Relaxed structures from a DFT study of O on C's site in B4C (Cm)

They can include metastable forms and reference structures, such as a clean host or a free molecule. Learned potentials proposed many of the starting structures, and made any amorphous part.

A periodic cell (B96C23O, charge +2), relaxed in r2SCAN:
120
Lattice="-4.8622 0 8.8409 -8.7521 -5.594 -0.0004 8.7521 -5.594 0.0004" pbc="T T T"
B -4.379 -8.387 -0.001
B -8.743 -5.594 0.002
B 0.007 -5.594 0.002
B -4.38 -2.802 0.001
B 0.871 -9.74 0.523
B -3.497 -6.953 0.524
B 0.876 -7.028 0.527
B 5.246 -6.957 0.527
B -3.495 -4.234 0.523
B 0.874 -4.159 0.527
B 5.247 -4.231 0.527
B 0.875 -1.446 0.523
B -1.993 -9.282 1.349
B -1.988 -7.484 1.341
B -1.989 -3.706 1.343
B -1.993 -1.909 1.347
B -0.571 -10.273 1.435
B 3.804 -7.477 1.441
B -6.369 -6.5 1.363
B -0.57 -6.499 1.433
B 2.38 -6.495 1.353
B -6.371 -4.687 1.359
B -0.57 -4.687 1.431
B 2.38 -4.695 1.351
B 3.803 -3.708 1.444
B -0.57 -0.912 1.436
B -4.936 -7.478 1.46
B -4.936 -3.705 1.462
B 0.932 -9.742 2.281
B -3.428 -6.965 2.277
B 0.942 -7.011 2.274
B 5.328 -6.963 2.274
B -3.429 -4.219 2.276
B 0.941 -4.176 2.273
B 5.328 -4.223 2.274
B 0.933 -1.443 2.282
B -7.006 -5.59 2.747
B -2.553 -8.387 2.801
B 1.817 -5.593 2.797
B -2.553 -2.797 2.801
B -4.338 -8.406 2.907
B -8.761 -5.593 2.918
B 0.017 -5.593 2.908
B -4.339 -2.78 2.907
C 1.066 -8.385 3.1
C -3.323 -5.593 3.134
C 5.456 -5.593 3.1
C 1.064 -2.802 3.099
B -4.742 -5.595 3.159
B -0.278 -8.368 3.589
B 4.11 -5.594 3.566
B -0.279 -2.816 3.589
O -5.93 -5.578 3.977
C -1.615 -8.386 4.09
C 2.772 -5.592 4.082
C -1.616 -2.798 4.091
C -5.06 -8.39 4.386
B 1.936 -8.381 4.406
C -9.466 -5.592 4.399
B -2.453 -5.595 4.442
C -0.712 -5.593 4.394
B 6.314 -5.594 4.427
C -5.059 -2.796 4.386
B 1.933 -2.81 4.406
B -1.564 -9.747 4.95
B 2.82 -6.949 4.943
B 2.822 -4.238 4.942
B -1.562 -1.439 4.949
B -5.904 -7.043 4.973
B -1.561 -7.027 4.951
B -5.898 -4.155 4.961
B -1.564 -4.16 4.951
B -4.42 -9.289 5.768
B -7.38 -7.463 5.835
B -4.406 -7.479 5.772
B 1.374 -7.487 5.844
B -8.808 -6.49 5.76
B -0.051 -6.496 5.765
B -8.807 -4.699 5.757
B -0.051 -4.696 5.763
B -7.377 -3.725 5.833
B -4.405 -3.711 5.771
B 1.373 -3.7 5.848
B -4.421 -1.901 5.765
B -3 -10.277 5.86
B -2.996 -6.495 5.867
B -2.996 -4.69 5.865
B -3 -0.908 5.862
B -1.482 -9.762 6.698
B -5.858 -6.951 6.702
B -1.481 -7.016 6.701
B 2.89 -6.974 6.69
B -5.856 -4.237 6.697
B -1.482 -4.17 6.702
B 2.89 -4.213 6.69
B -1.481 -1.423 6.697
B -4.986 -8.385 7.215
B -9.356 -5.592 7.211
B -0.605 -5.593 7.216
B -4.987 -2.801 7.213
B -6.787 -8.382 7.32
B -11.145 -5.593 7.331
B -2.401 -5.593 7.339
B -6.786 -2.807 7.318
C -1.351 -8.394 7.523
C -5.734 -5.593 7.523
C 3.028 -5.594 7.519
C -1.351 -2.793 7.523
B -2.697 -8.378 7.986
B -7.076 -5.592 8.018
B 1.681 -5.594 7.997
B -2.697 -2.809 7.985
C -4.035 -8.386 8.503
C -8.418 -5.593 8.509
C 0.343 -5.594 8.509
C -4.034 -2.8 8.503
C -7.511 -8.378 8.815
C -11.861 -5.592 8.83
C -3.126 -5.593 8.822
C -7.51 -2.808 8.815

A periodic cell (B96C23O), relaxed in r2SCAN:
120
Lattice="-4.8622 0 8.8409 -8.7521 -5.594 -0.0004 8.7521 -5.594 0.0004" pbc="T T T"
B -4.378 -2.802 0.002
B 4.376 -2.799 0.002
B 0.892 -9.763 0.539
B 0.867 -7.043 0.515
B 5.252 -6.959 0.514
B -3.523 -6.945 0.549
B -3.513 -4.243 0.545
B 0.863 -4.171 0.514
B 5.251 -4.236 0.524
B 0.856 -1.45 0.489
B -6.388 -6.532 1.279
B 2.375 -6.503 1.339
B 2.372 -4.709 1.336
B -1.994 -1.916 1.324
B -0.562 -10.282 1.442
B -1.996 -9.276 1.354
B -4.966 -7.501 1.425
B -2.029 -7.466 1.375
B 3.809 -7.472 1.426
B -0.584 -6.512 1.424
B -6.351 -4.729 1.371
B -0.581 -4.702 1.419
B -2.009 -3.723 1.365
B 3.8 -3.718 1.426
B -0.581 -0.921 1.41
B -4.947 -3.693 1.451
B 0.901 -1.484 2.218
B 0.939 -7.033 2.263
B 5.341 -6.956 2.256
B -3.515 -6.925 2.335
B -7.785 -4.2 2.305
B -3.472 -4.224 2.317
B 0.93 -4.199 2.258
B 5.32 -4.215 2.271
B -6.96 -5.725 2.729
B -2.577 -8.371 2.799
B 1.812 -5.608 2.785
B -2.552 -2.796 2.786
B -4.369 -8.409 2.902
B -8.732 -5.628 2.899
B 0.01 -5.61 2.893
B -4.325 -2.742 2.908
C 1.098 -8.405 3.101
C 5.465 -5.589 3.095
C 1.054 -2.834 3.08
C -3.565 -5.565 3.212
B 4.114 -5.594 3.547
B -0.25 -8.377 3.582
B -0.288 -2.818 3.567
O -6.011 -6.192 3.759
B -4.939 -5.256 3.905
C -1.6 -8.382 4.07
C 2.777 -5.598 4.065
C -1.615 -2.793 4.088
C -5.075 -8.472 4.395
B -11.17 -5.587 4.417
C -9.442 -5.609 4.387
B -2.517 -5.576 4.42
C -0.738 -5.596 4.372
B 1.901 -2.904 4.413
B -6.741 -2.786 4.394
C -4.995 -2.662 4.418
B -1.529 -9.744 4.935
B -5.965 -7.118 4.875
B -1.584 -7.018 4.93
B -1.558 -4.169 4.939
B -5.668 -4.094 4.872
B -1.56 -1.437 4.947
B 2.839 -6.924 4.952
B 2.823 -4.276 4.952
B -4.436 -7.495 5.738
B -8.794 -6.507 5.75
B -0.059 -6.515 5.747
B -8.753 -4.705 5.737
B -4.419 -9.307 5.763
B -7.391 -7.519 5.829
B 1.39 -7.501 5.829
B -0.051 -4.724 5.757
B -7.286 -3.74 5.785
B -4.325 -3.594 5.815
B -4.399 -1.813 5.806
B -2.969 -10.262 5.851
B -3.014 -6.492 5.856
B -2.971 -4.657 5.881
B 1.37 -3.744 5.861
B -2.978 -0.867 5.87
B -5.793 -4.201 6.648
B -1.445 -9.758 6.683
B -5.876 -6.961 6.651
B -1.494 -7.02 6.686
B 2.887 -6.947 6.703
B -1.461 -4.177 6.693
B 2.892 -4.224 6.697
B -1.469 -1.418 6.693
B -4.991 -8.386 7.201
B -9.328 -5.592 7.202
B -0.608 -5.607 7.205
B -4.972 -2.764 7.218
B -6.788 -8.387 7.321
B -11.127 -5.582 7.321
B -2.401 -5.598 7.328
B -6.766 -2.812 7.302
C -1.347 -8.393 7.514
C -5.725 -5.583 7.473
C 3.013 -5.577 7.535
C -1.347 -2.798 7.514
B -2.693 -8.397 7.982
B -7.063 -5.58 7.986
B 1.674 -5.587 8.005
B -2.692 -2.813 7.985
C -4.032 -8.403 8.495
C -8.398 -5.595 8.51
C 0.336 -5.598 8.496
C -4.03 -2.808 8.498
C -7.513 -8.38 8.825
B -13.611 -5.593 8.839
C -11.875 -5.603 8.803
B -4.871 -5.609 8.819
C -3.135 -5.603 8.81
C -7.506 -2.82 8.809

A periodic cell (B96C23O, charge -2), relaxed in r2SCAN:
120
Lattice="-4.8622 0 8.8409 -8.7521 -5.594 -0.0004 8.7521 -5.594 0.0004" pbc="T T T"
B -4.362 -8.396 0.009
B -4.376 -2.81 0.001
B 0.875 -9.772 0.481
B 0.88 -7.02 0.508
B 5.251 -6.967 0.527
B -3.517 -4.255 0.547
B 5.268 -4.24 0.511
B 0.873 -4.136 0.514
B 0.909 -1.351 0.493
B -3.492 -6.969 0.555
B -1.966 -9.3 1.315
B 2.383 -6.485 1.331
B -6.362 -4.784 1.261
B 2.389 -4.691 1.332
B -0.567 -10.264 1.4
B -1.972 -7.494 1.353
B 3.803 -7.486 1.426
B -0.56 -6.494 1.415
B -0.574 -4.684 1.421
B -4.979 -3.718 1.417
B -2.03 -3.74 1.377
B 3.838 -3.728 1.437
B -1.983 -1.931 1.352
B -0.528 -0.933 1.416
B -4.865 -7.545 1.507
B -6.006 -6.477 2.009
B 0.899 -9.72 2.214
B -7.766 -6.997 2.269
B -3.383 -6.994 2.316
B 0.946 -6.992 2.253
B -3.522 -4.305 2.329
B 5.376 -4.256 2.255
B 0.948 -4.162 2.259
B -3.428 -1.403 2.271
B -2.5 -8.419 2.78
B 1.822 -5.582 2.779
B -6.942 -5.433 2.816
B -2.581 -2.838 2.796
B -4.256 -8.484 2.921
B -8.713 -5.568 2.898
B 0.018 -5.582 2.889
B -4.373 -2.808 2.902
C 1.08 -8.351 3.073
C 5.48 -5.623 3.091
C 1.106 -2.814 3.102
C -3.573 -5.675 3.179
B -0.261 -8.405 3.537
B 4.13 -5.598 3.544
B -0.244 -2.757 3.542
B -5.181 -6.063 3.586
O -6.125 -4.95 3.916
C -1.576 -8.399 4.091
C 2.791 -5.591 4.06
C -1.591 -2.803 4.061
C -4.978 -8.536 4.416
B -6.739 -8.421 4.39
B 1.899 -8.271 4.428
C -9.434 -5.579 4.383
B -2.572 -5.613 4.41
C -0.733 -5.585 4.371
C -5.074 -2.711 4.41
B -2.403 -0.015 4.412
B -5.667 -7.097 4.817
B -1.548 -9.757 4.945
B -1.559 -7.01 4.925
B 2.847 -4.265 4.945
B -1.58 -4.175 4.918
B -5.965 -4.036 4.933
B -1.527 -1.447 4.934
B 2.82 -6.907 4.951
B -8.751 -6.489 5.735
B -2.973 -10.314 5.849
B -4.39 -9.365 5.797
B -4.338 -7.576 5.79
B -7.275 -7.449 5.76
B -0.055 -6.457 5.76
B -8.79 -4.685 5.761
B -3.02 -4.684 5.847
B -0.056 -4.675 5.752
B -4.432 -3.674 5.757
B 1.398 -3.689 5.824
B -4.42 -1.87 5.765
B -2.968 -0.917 5.846
B 1.364 -7.425 5.86
B -2.98 -6.527 5.869
B -7.395 -3.641 5.858
B -5.789 -6.981 6.623
B -1.472 -9.774 6.69
B -1.467 -7.009 6.682
B 2.883 -6.945 6.696
B -5.87 -4.201 6.673
B -1.498 -4.162 6.684
B 2.892 -4.234 6.69
B -1.449 -1.427 6.684
B -4.962 -8.417 7.211
B -9.34 -5.603 7.208
B -0.619 -5.579 7.204
B -4.988 -2.776 7.21
B -6.75 -8.376 7.289
B -11.164 -5.595 7.312
B -2.407 -5.588 7.313
B -6.787 -2.782 7.33
C -1.349 -8.389 7.509
C -5.723 -5.6 7.473
C 2.974 -5.591 7.515
C -1.354 -2.792 7.527
B -2.689 -8.403 8.001
B -7.062 -5.616 7.983
B 1.648 -5.58 7.998
B -2.693 -2.732 8.028
C -4.027 -8.384 8.503
C -8.395 -5.61 8.51
C 0.317 -5.605 8.502
C -4.036 -2.771 8.501
C -11.958 -5.582 8.734
C -7.488 -8.389 8.797
B -4.859 -5.582 8.817
C -3.127 -5.583 8.802
B 3.853 -5.58 8.818
C -7.508 -2.808 8.825

A periodic cell (B96C23O, charge -1, atomic moments summing to 0.5 μB), relaxed in r2SCAN:
120
Lattice="-4.8622 0 8.8409 -8.7521 -5.594 -0.0004 8.7521 -5.594 0.0004" pbc="T T T"
B -4.376 -8.39 0.003
B -4.372 -2.798 0.003
B 0.894 -9.767 0.539
B 0.87 -7.04 0.516
B 5.252 -6.955 0.514
B -3.511 -4.24 0.548
B 0.865 -4.17 0.513
B 5.253 -4.235 0.522
B 0.856 -1.448 0.492
B -3.522 -6.942 0.551
B -6.391 -6.529 1.283
B 2.378 -6.505 1.341
B 2.375 -4.71 1.334
B -1.995 -1.907 1.32
B -0.559 -10.274 1.442
B -1.996 -9.272 1.353
B -4.966 -7.496 1.427
B -2.031 -7.459 1.376
B 3.807 -7.479 1.428
B -0.583 -6.508 1.427
B -6.346 -4.726 1.387
B -0.579 -4.698 1.418
B -2.006 -3.712 1.353
B 3.802 -3.715 1.427
B -0.585 -0.92 1.403
B -4.944 -3.696 1.452
B 0.89 -1.484 2.219
B 0.942 -7.033 2.263
B 5.339 -6.957 2.255
B -3.519 -6.91 2.34
B -7.788 -4.199 2.306
B -3.468 -4.227 2.312
B 0.931 -4.199 2.257
B 5.322 -4.211 2.272
B -6.959 -5.731 2.736
B -2.577 -8.365 2.798
B 1.816 -5.608 2.785
B -2.555 -2.8 2.781
B -4.368 -8.401 2.903
B -8.731 -5.631 2.897
B 0.015 -5.61 2.896
B -4.328 -2.745 2.906
C 1.096 -8.401 3.105
C 5.465 -5.586 3.094
C 1.05 -2.836 3.081
C -3.554 -5.548 3.205
B -0.251 -8.388 3.585
B 4.117 -5.597 3.553
B -0.292 -2.822 3.566
O -6.055 -6.209 3.771
B -4.963 -5.258 3.91
C -1.602 -8.381 4.071
C 2.779 -5.595 4.067
C -1.618 -2.796 4.088
C -5.076 -8.467 4.397
B -11.17 -5.589 4.416
C -9.443 -5.609 4.386
B -2.527 -5.579 4.419
C -0.722 -5.6 4.38
B 1.891 -2.908 4.421
B -6.743 -2.784 4.4
C -5.006 -2.665 4.411
B -1.532 -9.745 4.936
B -5.971 -7.116 4.872
B -1.582 -7.011 4.928
B -1.563 -4.178 4.937
B -5.658 -4.108 4.862
B -1.56 -1.439 4.946
B 2.838 -6.926 4.951
B 2.822 -4.272 4.95
B -4.438 -7.487 5.735
B -8.795 -6.508 5.75
B -8.751 -4.704 5.736
B -2.973 -10.265 5.849
B -4.418 -9.303 5.762
B -7.392 -7.522 5.828
B 1.395 -7.495 5.827
B -0.048 -6.51 5.751
B -0.047 -4.725 5.762
B -7.276 -3.748 5.777
B -4.331 -3.608 5.823
B -4.392 -1.828 5.797
B -3.015 -6.493 5.855
B -2.975 -4.66 5.886
B 1.372 -3.751 5.867
B -2.983 -0.875 5.867
B -1.446 -9.759 6.682
B -5.876 -6.961 6.652
B -1.488 -7.018 6.685
B 2.893 -6.947 6.7
B -5.797 -4.195 6.657
B -1.458 -4.181 6.691
B 2.894 -4.227 6.696
B -1.47 -1.421 6.69
B -4.988 -8.387 7.197
B -9.332 -5.593 7.201
B -0.606 -5.606 7.207
B -4.969 -2.764 7.218
B -6.783 -8.383 7.322
B -11.131 -5.585 7.32
B -2.405 -5.598 7.323
B -6.754 -2.812 7.308
C -1.343 -8.394 7.513
C -5.727 -5.583 7.478
C 3.019 -5.576 7.532
C -1.345 -2.8 7.514
B -2.689 -8.397 7.98
B -7.066 -5.576 7.985
B 1.675 -5.613 7.99
B -2.692 -2.809 7.977
C -4.029 -8.401 8.495
C -8.401 -5.593 8.508
C 0.339 -5.597 8.496
C -4.027 -2.804 8.5
C -7.512 -8.378 8.823
C -11.873 -5.601 8.805
B -4.87 -5.608 8.82
C -3.134 -5.6 8.807
B 3.89 -5.593 8.839
C -7.496 -2.809 8.806

A periodic cell (B96C23O, charge +1, atomic moments summing to 0.8 μB), relaxed in r2SCAN:
120
Lattice="-4.8622 0 8.8409 -8.7521 -5.594 -0.0004 8.7521 -5.594 0.0004" pbc="T T T"
B -4.373 -8.392 0.002
B 0.884 -9.764 0.527
B 0.87 -7.042 0.514
B 5.252 -6.959 0.51
B -3.523 -6.944 0.55
B -3.512 -4.244 0.539
B 0.865 -4.172 0.515
B 5.253 -4.234 0.524
B 0.863 -1.452 0.495
B -6.379 -6.532 1.296
B 2.378 -6.5 1.336
B 2.375 -4.706 1.335
B -1.994 -1.915 1.323
B -0.569 -10.285 1.434
B -1.997 -9.275 1.353
B -4.963 -7.499 1.43
B -2.025 -7.464 1.375
B 3.807 -7.472 1.417
B -0.581 -6.512 1.427
B -6.355 -4.718 1.358
B -0.579 -4.702 1.423
B -4.948 -3.696 1.443
B -2.005 -3.721 1.36
B 3.801 -3.717 1.426
B -0.579 -0.924 1.413
B 0.913 -1.478 2.23
B 0.944 -7.031 2.261
B 5.339 -6.955 2.251
B -3.511 -6.93 2.33
B -7.797 -4.194 2.288
B -3.465 -4.216 2.306
B 0.933 -4.195 2.259
B 5.321 -4.215 2.271
B -6.968 -5.697 2.72
B -2.576 -8.371 2.8
B 1.815 -5.605 2.783
B -2.551 -2.794 2.784
B -4.368 -8.403 2.899
B -8.739 -5.623 2.896
B 0.017 -5.609 2.894
B -4.331 -2.746 2.886
C 1.087 -8.408 3.094
C 5.466 -5.592 3.091
C 1.055 -2.829 3.082
C -3.509 -5.56 3.207
B 4.115 -5.583 3.542
B -0.263 -8.386 3.573
B -0.288 -2.818 3.566
O -6.051 -6.033 3.868
B -4.845 -5.291 3.898
C -1.606 -8.386 4.074
C 2.778 -5.592 4.065
C -1.616 -2.797 4.086
C -5.079 -8.446 4.385
B 1.977 -8.37 4.391
B -11.174 -5.593 4.412
C -9.446 -5.61 4.384
B -2.477 -5.581 4.425
C -0.722 -5.595 4.375
B 1.903 -2.88 4.41
C -5.022 -2.672 4.38
B -1.538 -9.75 4.933
B -5.965 -7.103 4.905
B -1.571 -7.026 4.934
B 2.827 -6.922 4.938
B 2.822 -4.261 4.942
B -1.549 -4.164 4.943
B -5.739 -4.061 4.928
B -1.557 -1.441 4.943
B -4.43 -7.49 5.743
B -8.768 -4.712 5.735
B -2.979 -10.271 5.846
B -4.419 -9.301 5.756
B -7.395 -7.515 5.838
B 1.385 -7.497 5.833
B -8.798 -6.509 5.751
B -0.056 -6.51 5.752
B -0.046 -4.719 5.76
B -7.316 -3.736 5.801
B -4.336 -3.666 5.795
B -4.398 -1.845 5.767
B -3.002 -6.498 5.857
B -2.954 -4.678 5.883
B 1.371 -3.737 5.857
B -2.979 -0.886 5.859
B -1.455 -9.763 6.682
B -5.876 -6.967 6.666
B -1.486 -7.024 6.69
B 2.896 -6.966 6.689
B -5.824 -4.218 6.678
B -1.458 -4.177 6.699
B 2.895 -4.228 6.688
B -1.472 -1.425 6.691
B -4.988 -8.391 7.201
B -9.336 -5.596 7.201
B -0.602 -5.606 7.21
B -4.975 -2.789 7.221
B -6.788 -8.393 7.324
B -11.134 -5.591 7.319
B -2.395 -5.604 7.334
B -6.773 -2.811 7.308
C -1.347 -8.399 7.512
C -5.733 -5.594 7.486
C 3.025 -5.594 7.518
C -1.343 -2.799 7.516
B -2.692 -8.399 7.984
B -7.072 -5.597 8.001
B 1.684 -5.588 8.001
B -2.684 -2.811 7.996
C -4.032 -8.401 8.495
C -8.409 -5.596 8.51
C 0.347 -5.595 8.497
C -4.03 -2.812 8.492
C -7.512 -8.378 8.825
C -11.872 -5.605 8.805
B -4.867 -5.609 8.824
C -3.133 -5.602 8.811
B -9.24 -2.803 8.837
C -7.51 -2.818 8.808
B -4.857 -0.008 8.835

A periodic cell (B96C23O, charge +2), relaxed in r2SCAN:
120
Lattice="-4.8622 0 8.8409 -8.7521 -5.594 -0.0004 8.7521 -5.594 0.0004" pbc="T T T"
B -4.388 -2.828 0.013
B 0 -0.001 0
B 0.869 -9.744 0.524
B -3.497 -6.957 0.504
B 0.877 -7.036 0.526
B 5.224 -6.976 0.543
B -3.469 -4.256 0.507
B 0.883 -4.163 0.526
B 5.246 -4.234 0.528
B 0.864 -1.449 0.526
B -1.99 -9.288 1.341
B -1.981 -7.489 1.339
B -1.951 -3.691 1.328
B -0.568 -10.274 1.436
B -4.949 -7.47 1.449
B -6.395 -6.514 1.356
B -0.565 -6.501 1.432
B 2.377 -6.514 1.366
B -6.402 -4.743 1.365
B -0.552 -4.693 1.431
B 2.387 -4.704 1.353
B 3.807 -3.704 1.448
B -1.993 -1.898 1.352
B -0.572 -0.907 1.439
B 3.796 -7.518 1.485
B -4.922 -3.795 1.529
B -3.428 -7.022 2.24
B 0.937 -9.764 2.284
B 0.94 -7.022 2.28
B 5.331 -6.965 2.288
B -3.354 -4.193 2.25
B 0.951 -4.176 2.277
B 5.327 -4.22 2.277
B 0.933 -1.434 2.283
B -2.538 -8.396 2.802
B -6.971 -5.6 2.819
B 1.82 -5.598 2.802
B -2.522 -2.786 2.815
B -4.349 -8.393 2.927
B -8.748 -5.596 2.915
B 0.021 -5.597 2.898
O -3.334 -5.591 3.043
B -4.823 -5.253 3.046
B -4.334 -2.773 2.975
C 1.083 -8.394 3.104
C 5.443 -5.595 3.109
C 1.087 -2.805 3.097
B -0.256 -8.398 3.586
B 4.101 -5.579 3.603
B -0.242 -2.796 3.598
C -5.893 -5.56 4.019
C -1.602 -8.395 4.085
C 2.76 -5.589 4.093
C -1.59 -2.791 4.093
B -6.789 -8.374 4.41
C -5.064 -8.383 4.398
B 1.946 -8.386 4.427
C -9.463 -5.59 4.4
C -0.723 -5.594 4.375
C -5.068 -2.782 4.431
B -2.438 0 4.432
B -2.445 -5.598 4.474
B -1.571 -7.046 4.939
B -5.879 -6.923 4.9
B -5.92 -4.225 4.933
B 2.817 -4.226 4.947
B -1.573 -4.146 4.944
B -1.565 -9.753 4.954
B 2.811 -6.942 4.961
B -1.559 -1.431 4.956
B -4.428 -9.296 5.774
B -7.361 -7.452 5.823
B -4.426 -7.499 5.758
B -8.798 -6.489 5.761
B -3.025 -6.514 5.846
B -0.06 -6.495 5.76
B -8.804 -4.692 5.763
B -3.032 -4.679 5.845
B -0.058 -4.691 5.759
B -7.378 -3.711 5.847
B -4.436 -3.686 5.777
B 1.371 -3.686 5.842
B -4.429 -1.885 5.789
B -3.006 -10.279 5.864
B 1.366 -7.483 5.852
B -3.003 -0.907 5.868
B -1.487 -9.769 6.701
B -5.853 -6.955 6.673
B -1.494 -7.023 6.695
B 2.877 -6.962 6.708
B -5.862 -4.224 6.69
B -1.499 -4.172 6.694
B 2.88 -4.213 6.694
B -1.481 -1.425 6.698
B -4.994 -8.386 7.21
B -9.36 -5.595 7.21
B -0.624 -5.597 7.208
B -4.996 -2.795 7.223
B -6.785 -8.376 7.31
B -11.152 -5.599 7.331
B -2.42 -5.599 7.321
B -6.79 -2.807 7.324
C -1.36 -8.401 7.538
C -5.713 -5.593 7.513
C 3.01 -5.586 7.532
C -1.364 -2.799 7.521
B -2.715 -8.394 7.984
B -7.061 -5.612 7.958
B 1.663 -5.601 7.998
B -2.71 -2.793 7.99
C -4.047 -8.39 8.503
C -8.397 -5.602 8.496
C 0.319 -5.613 8.515
C -4.044 -2.802 8.509
C -7.508 -8.383 8.809
C -11.877 -5.605 8.819
B -4.855 -5.599 8.837
C -3.127 -5.601 8.817
C -7.511 -2.82 8.824
B -0.494 -2.799 8.84

A periodic cell (B96C23O), relaxed in r2SCAN:
120
Lattice="-4.8622 0 8.8409 -8.7521 -5.594 -0.0004 8.7521 -5.594 0.0004" pbc="T T T"
B -4.363 -2.814 0.006
B 0.889 -9.755 0.526
B -3.578 -6.978 0.546
B 0.839 -7.045 0.528
B 5.253 -6.956 0.513
B 5.256 -4.261 0.507
B 0.862 -4.167 0.517
B 0.853 -1.437 0.519
B -3.481 -4.253 0.554
B -6.392 -6.531 1.314
B 2.354 -6.525 1.341
B -6.349 -4.716 1.341
B 2.363 -4.745 1.317
B -1.984 -1.863 1.331
B -0.556 -10.262 1.444
B -2.006 -9.269 1.355
B -5.041 -7.608 1.37
B -2.085 -7.452 1.403
B 3.805 -7.476 1.426
B -0.571 -4.678 1.437
B 3.784 -3.8 1.377
B -1.973 -3.666 1.353
B -0.564 -0.884 1.435
B -0.615 -6.495 1.45
B -4.923 -3.714 1.465
B -3.696 -7.091 2.289
B 0.918 -7.028 2.278
B 5.324 -6.931 2.257
B 5.305 -4.252 2.255
B -7.773 -4.184 2.279
B 0.952 -4.179 2.263
B -3.385 -4.078 2.326
B 0.949 -1.422 2.271
B -2.629 -8.394 2.799
B -6.852 -5.619 2.788
B 1.812 -5.607 2.787
B -2.518 -2.701 2.789
B -4.432 -8.51 2.87
B -8.687 -5.594 2.917
B 0.02 -5.583 2.902
B -4.346 -2.729 2.901
C 1.072 -8.402 3.105
C 5.455 -5.592 3.103
C 1.085 -2.81 3.084
B -4.373 -5.925 3.259
O -3.255 -5.046 3.409
B -0.284 -8.396 3.555
B 4.11 -5.582 3.58
B -0.249 -2.772 3.571
C -5.74 -5.626 3.968
C -1.633 -8.376 4.061
C 2.767 -5.599 4.075
C -1.585 -2.763 4.091
B -2.418 -11.177 4.417
C -5.095 -8.44 4.383
C -9.435 -5.58 4.396
C -0.699 -5.563 4.393
B -6.777 -2.82 4.405
C -5.047 -2.786 4.386
B 1.946 -2.802 4.415
B -2.394 -5.466 4.492
B -1.551 -9.735 4.943
B -5.888 -6.951 4.89
B -1.571 -7.009 4.912
B 2.829 -6.961 4.938
B -5.838 -4.281 4.873
B -1.538 -1.41 4.949
B 2.809 -4.245 4.95
B -1.512 -4.091 5.002
B -4.419 -7.502 5.743
B -0.049 -6.496 5.747
B -2.992 -10.275 5.848
B -4.424 -9.301 5.762
B -7.357 -7.463 5.824
B 1.387 -7.498 5.833
B -8.786 -6.482 5.766
B -3.01 -6.472 5.827
B -8.784 -4.686 5.76
B -0.033 -4.686 5.779
B -7.336 -3.732 5.816
B -4.398 -3.685 5.765
B -4.412 -1.89 5.763
B -2.976 -4.648 5.915
B 1.381 -3.694 5.861
B -2.988 -0.896 5.851
B -1.477 -9.757 6.692
B -5.849 -6.964 6.666
B -1.491 -7.014 6.675
B 2.897 -6.971 6.687
B -5.838 -4.231 6.659
B -1.465 -4.168 6.724
B 2.892 -4.217 6.695
B -1.473 -1.414 6.691
B -4.981 -8.391 7.2
B -9.352 -5.583 7.216
B -0.603 -5.602 7.206
B -4.979 -2.8 7.2
B -6.781 -8.374 7.322
B -11.151 -5.591 7.32
B -2.405 -5.598 7.334
B -6.769 -2.813 7.305
C -1.355 -8.387 7.522
C -5.745 -5.594 7.505
C 3.03 -5.593 7.516
C -1.361 -2.792 7.508
B -2.699 -8.387 8.003
B -7.087 -5.622 7.994
B 1.688 -5.612 7.975
B -2.7 -2.784 8.003
C -4.041 -8.394 8.498
C -8.421 -5.611 8.529
C 0.354 -5.616 8.479
C -4.042 -2.8 8.501
B -4.859 -11.181 8.839
C -7.524 -8.381 8.826
C -11.881 -5.596 8.806
B -4.891 -5.602 8.839
C -3.156 -5.615 8.812
C -7.492 -2.807 8.813
B -0.501 -2.841 8.819
